Relaxed structures from a DFT study of interstitial H near the interface of monoclinic HfO2(001) on amorphous SiO2

They can include metastable forms and reference structures, such as a clean host or a free molecule. Learned potentials proposed many of the starting structures, and made any amorphous part.

A periodic cell (HHf100O356Si78, charge +1), relaxed in HSE06:
535
Lattice="11.5873 11.5557 0 -11.3424 11.5557 0 0 0 26.6217" pbc="T T T"
O -0.974 1.84 0.115
O 0.529 4.083 0.052
O 2.882 8.636 0.103
O -3.529 8.839 0.103
O 7.948 8.834 0.116
O -8.007 11.332 0.106
O 3.449 11.322 0.093
O -0.843 13.385 0.116
O 0.644 15.637 0.067
O 3.006 20.204 0.107
O 1.176 6.734 0.216
O 1.304 18.301 0.223
O -5.18 15.705 0.315
O 6.286 15.705 0.312
O -1.838 5.301 0.512
O 0.592 9.307 0.51
O -8.551 13.862 0.518
O 2.906 13.852 0.516
O -1.701 16.863 0.536
O 0.718 20.873 0.53
O -3.878 11.828 0.613
O 7.579 11.81 0.634
Hf -5.766 11.417 0.66
Hf 5.691 11.4 0.676
O -6.013 7.02 0.765
O 5.457 7.016 0.781
Hf 3.547 6.781 0.971
Hf -1.466 9.015 0.967
Hf 3.666 18.339 0.955
Hf -1.337 20.576 0.986
Hf 0.786 2.235 1.223
Hf 0.91 13.792 1.225
Hf -3.704 4.489 1.252
Hf -3.581 16.049 1.257
Hf 9.248 12.347 1.415
Hf -2.214 12.35 1.409
Hf -6.615 14.746 1.379
Hf 4.851 14.749 1.388
Hf 0.126 5.588 1.579
Hf -9.052 10.104 1.566
Hf 2.407 10.101 1.552
Hf 0.253 17.147 1.592
Hf -4.648 8.004 1.673
Hf 6.828 7.995 1.685
O 3.627 4.899 1.777
O -10.138 11.878 1.796
O 1.317 11.872 1.781
O -3.025 14.249 1.826
O 8.433 14.242 1.825
O 3.74 16.458 1.764
O -5.618 9.745 1.886
O 5.859 9.733 1.899
O -0.838 7.354 2.004
O -0.707 18.916 2.024
O -1.338 10.695 2.402
O 10.133 10.696 2.417
O -5.871 13.011 2.352
O 5.596 13.01 2.371
O 0.91 3.781 2.543
O -3.723 6.174 2.461
O 1.032 15.336 2.549
O -3.591 17.728 2.477
O -8.178 8.361 2.583
O 3.288 8.363 2.58
O -0.641 1.75 2.74
O -2.85 8.674 2.719
O 8.622 8.674 2.738
O -0.517 13.306 2.745
O 1.682 6.273 2.817
O -7.614 10.965 2.812
O 3.858 10.964 2.786
O -5.033 15.582 2.835
O 6.426 15.58 2.828
O 1.803 17.83 2.829
O -1.145 5.117 3.223
O -7.798 14.406 3.233
O 3.666 14.409 3.228
O -1.013 16.676 3.24
O 1.245 9.739 3.268
O -3.201 12.117 3.285
O 8.271 12.115 3.299
O 1.37 21.295 3.282
O -5.573 7.59 3.494
O 5.895 7.585 3.505
Hf 2.628 4.619 3.692
Hf -1.972 6.972 3.704
Hf 4.84 9.351 3.749
Hf -11.128 11.559 3.66
Hf 0.338 11.557 3.65
Hf 7.267 13.849 3.686
Hf -4.195 13.852 3.689
Hf 2.747 16.174 3.693
Hf -1.843 18.527 3.721
Hf -6.625 9.354 3.754
Hf -7.37 12.615 4.038
Hf 4.096 12.61 4.027
Hf 1.769 7.935 4.128
Hf -2.799 10.305 4.096
Hf 8.672 10.305 4.114
Hf 1.896 19.491 4.137
Hf -0.606 3.357 4.15
Hf -5.147 5.695 4.168
Hf -0.482 14.911 4.16
Hf -5.022 17.248 4.182
O -9.403 12.344 4.428
O 2.061 12.345 4.411
O -2.607 3.04 4.512
O 4.326 5.396 4.489
O -4.807 10.035 4.468
O 6.663 10.03 4.473
O -2.486 14.597 4.52
O 4.445 16.954 4.48
O -0.239 7.562 4.566
O -0.11 19.112 4.588
O -0.922 10.558 5.048
O -5.481 12.878 5.04
O 5.989 12.87 5.043
O 1.306 3.639 5.101
O -3.25 5.935 5.113
O 10.552 10.553 5.071
O 1.429 15.197 5.103
O -3.122 17.489 5.132
O -7.817 8.252 5.173
O 3.646 8.25 5.166
O -0.316 1.466 5.33
O -0.187 13.025 5.34
O 2.069 6.083 5.41
O -2.512 8.391 5.374
O -7.078 10.719 5.373
O 4.382 10.721 5.352
O -4.738 15.336 5.398
O 6.729 15.335 5.38
O 2.192 17.634 5.419
O -2.378 19.941 5.395
O 1.365 8.982 5.913
O -3.183 11.306 5.927
O 8.288 11.299 5.95
O -7.744 13.605 5.917
O 3.722 13.602 5.898
O 1.494 20.535 5.93
O -0.965 4.393 5.95
O -0.841 15.944 5.967
O -5.506 6.597 6.052
O 5.965 6.597 6.065
Hf 1.593 1.746 6.277
Hf -2.981 4.061 6.334
Hf -0.611 8.636 6.334
Hf -5.175 10.962 6.304
Hf 6.287 10.963 6.298
Hf 1.722 13.293 6.277
Hf -2.858 15.616 6.349
Hf 3.934 6.369 6.373
Hf 4.058 17.911 6.37
Hf -0.478 20.179 6.353
Hf 3.11 9.658 6.743
Hf -1.437 11.98 6.71
Hf 10.035 11.979 6.724
Hf -6.021 14.306 6.725
Hf 5.447 14.302 6.709
Hf 0.772 5.085 6.771
Hf -3.769 7.361 6.787
Hf -8.349 9.653 6.755
Hf 0.901 16.623 6.785
Hf -3.635 18.908 6.802
O 2.141 11.448 7.046
O 4.363 4.532 7.143
O -4.754 9.132 7.12
O 6.735 9.132 7.122
O -9.309 11.45 7.062
O -2.369 13.798 7.144
O 9.106 13.794 7.144
O 4.488 16.08 7.128
O -0.149 6.875 7.234
O -0.01 18.42 7.263
O -0.589 10.287 7.645
O 1.646 3.377 7.71
O -5.139 12.605 7.672
O 6.348 12.604 7.668
O 1.772 14.912 7.706
O -0.448 21.833 7.678
O -2.899 5.668 7.755
O -7.457 7.952 7.786
O 4.012 7.969 7.773
O -2.755 17.216 7.787
O 0.115 1.302 7.911
O 4.796 10.519 7.933
O 0.227 12.844 7.947
O 2.451 5.932 8.03
O -2.118 8.207 8.041
O -6.68 10.514 7.971
O -4.318 15.186 8
O 7.152 15.181 7.976
O 2.58 17.472 8.036
O -1.97 19.751 8.067
O 1.999 9.298 8.499
O -2.521 11.643 8.525
O 4.407 13.973 8.527
O 2.134 20.846 8.519
O -0.325 4.731 8.597
O 8.991 11.642 8.576
O -7.062 13.983 8.572
O -0.171 16.273 8.634
O -4.794 7.047 8.688
O 6.684 7.048 8.691
Hf 5.686 8.816 8.945
Hf -10.375 11.102 8.856
Hf 1.086 11.11 8.871
Hf -3.432 13.433 8.904
Hf 8.031 13.427 8.899
Hf 3.331 4.225 8.954
Hf -5.798 8.809 8.971
Hf 3.451 15.747 8.952
Hf -1.236 6.535 9.058
Hf -1.093 18.068 9.078
Hf 0.135 2.923 9.327
Hf -6.639 12.14 9.305
Hf 4.837 12.144 9.289
Hf -4.354 5.206 9.405
Hf 2.487 7.565 9.448
Hf -2.103 9.843 9.368
Hf 9.407 9.82 9.402
Hf 0.279 14.438 9.363
Hf -4.23 16.771 9.437
Hf 2.661 19.094 9.444
O -4.097 9.569 9.749
O -8.64 11.793 9.708
O 2.84 11.787 9.668
O 7.424 9.542 9.763
O 5.234 16.439 9.828
O -6.243 16.476 9.837
O -1.827 2.431 9.889
O 0.521 7.111 9.928
O -1.709 13.995 9.877
O 0.678 18.67 9.972
O -0.223 10.133 10.202
O 2.014 3.163 10.291
O -4.763 12.407 10.269
O 6.74 12.377 10.266
O 2.143 14.716 10.285
O -0.051 21.682 10.277
O 0.426 1.032 10.427
O -2.492 5.371 10.359
O -7.027 7.732 10.421
O 4.423 7.746 10.384
O -2.368 16.958 10.416
O 5.162 10.225 10.517
O 0.589 12.539 10.538
O 7.455 14.846 10.511
O -3.996 14.861 10.538
O 2.829 5.597 10.619
O -6.37 10.209 10.594
O 2.977 17.131 10.61
O -1.789 7.923 10.747
O -1.591 19.502 10.771
O 2.112 8.844 11.105
O -7.024 13.118 11.123
O 4.452 13.172 11.053
O 2.285 20.386 11.099
O -0.206 3.883 11.234
O -2.516 10.949 11.156
O -0.089 15.397 11.247
O 9.056 10.865 11.266
Hf -9.051 12.898 11.43
O -4.722 6.103 11.51
Hf 2.448 12.748 11.515
O -4.621 17.691 11.5
Hf -2.259 3.67 11.564
Hf 4.714 5.949 11.6
Hf 7.093 10.446 11.64
Hf -4.433 10.475 11.625
Hf -2.114 15.182 11.595
Hf 4.869 17.412 11.613
Hf 0.111 8.261 11.713
Hf 0.314 19.802 11.692
Hf -0.719 11.537 11.829
Hf 10.796 11.705 11.795
Hf 6.264 13.736 11.792
Hf -5.202 13.774 11.804
Hf 3.858 9.476 11.893
Hf 1.537 4.635 12.036
Hf -7.609 9.356 12.011
Hf 1.686 16.11 11.986
Hf -3.067 7.061 12.403
O 7.552 8.745 12.415
O -4.019 8.766 12.393
O 3.039 11.144 12.362
O -6.303 15.459 12.434
Hf -2.928 18.561 12.394
O -8.639 11.103 12.453
O 5.16 15.398 12.476
O 1.634 18.385 12.524
O 1.471 6.873 12.566
O -0.464 9.843 12.708
O 2.583 2.961 12.821
O -1.713 13.201 12.81
O 9.792 13.244 12.825
O 2.667 14.416 12.819
O 0.286 21.66 12.804
O 0.822 0.843 12.904
O -4.155 12.235 12.907
O 7.365 12.239 12.88
O -7.387 7.539 12.985
O 4.011 7.726 12.995
O 7.757 14.639 13.008
O -2.128 4.986 13.066
O 5.482 10.526 13.075
O -6.105 10.564 13.127
O 0.811 12.194 13.137
O -3.71 14.637 13.051
O -1.942 16.537 13.069
O -0.98 7.097 13.19
O 3.406 16.817 13.229
O -0.814 18.687 13.18
O 3.303 5.406 13.252
Si -9.962 10.897 13.5
Si 4.109 14.685 13.529
Si -7.313 14.763 13.523
Si 2.728 6.895 13.585
O 4.909 13.169 13.578
O -6.505 13.255 13.614
O 0.621 16.343 13.618
Si 2.867 18.309 13.573
O 0.454 4.798 13.653
Si -3.095 13.264 13.667
Si 8.383 13.287 13.652
Si -0.897 5.605 13.941
Si -0.704 17.174 13.924
O 2.331 20.882 13.888
Si 5.159 11.627 14.222
O 1.594 9.806 14.258
Si -6.3 11.71 14.258
O -3.394 6.96 14.375
O -3.321 18.385 14.354
Si 0.827 11.271 14.455
O 10.152 11.007 15.044
O -7.367 15.196 15.029
O 2.304 7.4 15.061
O -0.672 11.012 15.063
O 3.939 11.037 15.052
O -10.077 11.366 15.109
O -7.602 11.359 15.096
O 3.996 15.042 15.056
O 2.445 18.681 15.091
H 10.819 11.672 15.242
O -3.151 13.243 15.29
O 8.306 13.325 15.269
Si 1.883 20.191 15.324
O -5.188 11.79 15.407
O 6.264 11.852 15.362
O -1.092 5.375 15.532
Si 1.616 8.794 15.537
O -0.852 16.994 15.523
O 0.293 20.3 15.517
O -2.496 9.116 15.598
O 1.651 11.957 15.69
O -2.327 20.382 15.713
Si -3.25 7.676 15.795
Si -3.194 19.016 15.816
Si -0.993 21.216 15.949
O 0.075 8.64 15.973
Si -1.098 9.774 16.031
Si -8.808 11.049 16.089
Si 6.999 12.991 16.222
Si 2.914 11.121 16.279
Si -4.446 12.93 16.27
O 6.697 7.788 16.413
O -4.713 7.88 16.421
O 6.104 14.334 16.446
O -8.933 9.473 16.473
O -5.358 14.266 16.47
Si -6.737 15.13 16.5
Si 4.695 15.151 16.495
O 2.465 9.599 16.665
O 4.83 16.733 16.764
O 4.794 5.116 16.906
O -2.464 6.877 16.992
O -2.52 18.115 17.007
Si -1.249 5.822 17.077
Si -1.127 17.313 17.084
O -8.652 11.897 17.413
O -7.891 14.45 17.385
O -1.193 10.343 17.521
O 3.562 11.878 17.531
O 3.638 14.528 17.532
O -0.8 21.655 17.484
O 0.116 6.523 17.584
O -6.932 7.729 17.623
O 0.108 18.222 17.627
O 4.513 7.699 17.662
O -4.139 12.315 17.729
O 7.318 12.352 17.666
Si -5.422 8.319 17.787
Si 6.022 8.316 17.766
O 6.278 9.906 17.797
O -5.173 9.904 17.903
Si 4.234 17.737 17.894
Si 4.16 6.144 17.989
O 2.641 17.618 18.026
O 2.582 5.939 18.131
O -1.505 4.641 18.197
O -1.233 16.087 18.173
Si -8.479 13.253 18.268
Si 3.223 13.223 18.371
Si 7.055 11.058 18.632
O 1.654 13.21 18.714
O 1.39 2.024 18.798
Si 1.16 6.299 18.788
Si -4.422 11.059 18.752
Si 1.25 17.976 18.752
Si 10.147 10.532 18.984
Si -1.377 10.579 19.093
O 8.533 10.618 19.148
O -4.877 7.673 19.181
O 6.596 7.752 19.186
O 4.965 17.25 19.249
O 10.889 11.93 19.294
O 4.898 5.74 19.363
O -2.977 10.661 19.378
O -7.414 13.036 19.432
O -0.592 11.927 19.492
O 1.44 19.303 19.628
Si -0.844 4.358 19.684
O 0.603 5.088 19.702
O 1.299 7.634 19.664
O 4.157 13.229 19.668
Si -0.597 15.888 19.684
O 0.762 16.769 19.707
Si 0.28 1.521 19.866
O -0.692 9.368 19.924
O -5.474 11.348 19.944
O 6.051 11.36 19.861
Si 0.555 12.986 19.885
Si -5.419 6.418 20.041
O -0.593 20.979 19.999
O -0.665 2.805 20.075
Si 6.11 6.507 20.093
O -0.225 14.377 20.066
O -4.195 5.414 20.297
O -3.987 17.078 20.308
Si 0.737 8.87 20.508
O -9.637 10.134 20.468
O 1.857 10.052 20.453
Si 0.858 20.487 20.527
Si -6.576 12.325 20.601
Si 5.005 12.292 20.663
O -1.745 4.948 20.887
O -1.587 16.381 20.867
O 1.372 12.491 21.212
O -10.252 12.55 21.188
O -5.656 13.411 21.34
Si -3.21 5.034 21.522
O -6.064 6.808 21.482
O 5.49 6.916 21.542
O 3.866 11.471 21.514
O -7.715 11.622 21.545
O 5.978 13.248 21.512
Si -3.043 16.567 21.513
Si 2.261 11.167 21.574
Si -9.309 11.27 21.585
O 5.319 15.729 21.998
O -6.156 15.843 21.984
O 0.549 8.454 22.064
O -3.655 15.149 22.072
O 7.851 15.162 22.139
O 0.703 20.031 22.075
Si -5.172 14.598 22.293
Si 6.361 14.544 22.369
Si 5.029 5.777 22.598
O -3.238 6.221 22.644
Si 5.124 17.237 22.57
O -3.041 17.714 22.683
O 1.786 10.55 23.017
O -9.774 10.64 23.027
O 3.539 5.903 23.144
O 3.637 17.357 23.12
Si 0.779 9.309 23.413
Si 0.874 20.901 23.424
O -5.349 13.987 23.795
O -5.491 5.834 23.854
O 6.179 14.017 23.899
O -5.335 17.416 23.88
Si -4.101 6.613 23.971
O -0.641 9.825 23.962
Si -3.926 18.16 23.983
O -0.569 21.359 23.964
O 7.16 8.171 24.245
O -4.38 8.17 24.251
O -1.212 12.252 24.338
O 10.265 12.25 24.343
O -0.222 2.979 24.421
O 1.712 4.672 24.357
O -0.134 14.542 24.432
O 1.835 16.187 24.385
O -3.158 10.382 24.482
O 8.284 10.423 24.513
Si 3.217 5.178 24.565
O 1.351 8.379 24.602
O -7.842 12.982 24.583
O 3.655 12.981 24.592
Si 3.336 16.708 24.578
O 1.473 19.989 24.614
O -0.749 5.497 24.754
Si -1.639 10.755 24.8
Si 9.813 10.764 24.814
O -0.613 17.066 24.772
Si -6.552 13.973 24.855
Si 4.934 13.976 24.904
O -7.194 15.443 24.89
O 4.272 15.436 24.956
Si 0.336 4.356 25.063
Si 0.449 15.904 25.078
Si -0.371 1.613 25.22
Si -0.254 13.164 25.214
O -3.315 6.03 25.266
Si -4.185 9.411 25.284
Si 7.289 9.407 25.298
O -3.177 17.583 25.302
O -5.505 10.214 25.702
O 5.953 10.181 25.724
O -10.215 12.638 25.708
O 1.252 12.639 25.677
O 3.559 17.761 25.723
Si -1.785 6.211 25.76
O 3.446 6.181 25.751
Si -1.645 17.773 25.785
O -1.327 7.716 26.007
Si 2.887 12.65 25.982
Si -8.575 12.655 25.99
O -1.187 19.278 26.027
Si 1.387 8.209 26.199
Si 1.508 19.781 26.208
O -6.129 13.388 26.33
O -1.489 10.757 26.42
O 9.978 10.763 26.433
O 5.338 13.374 26.374
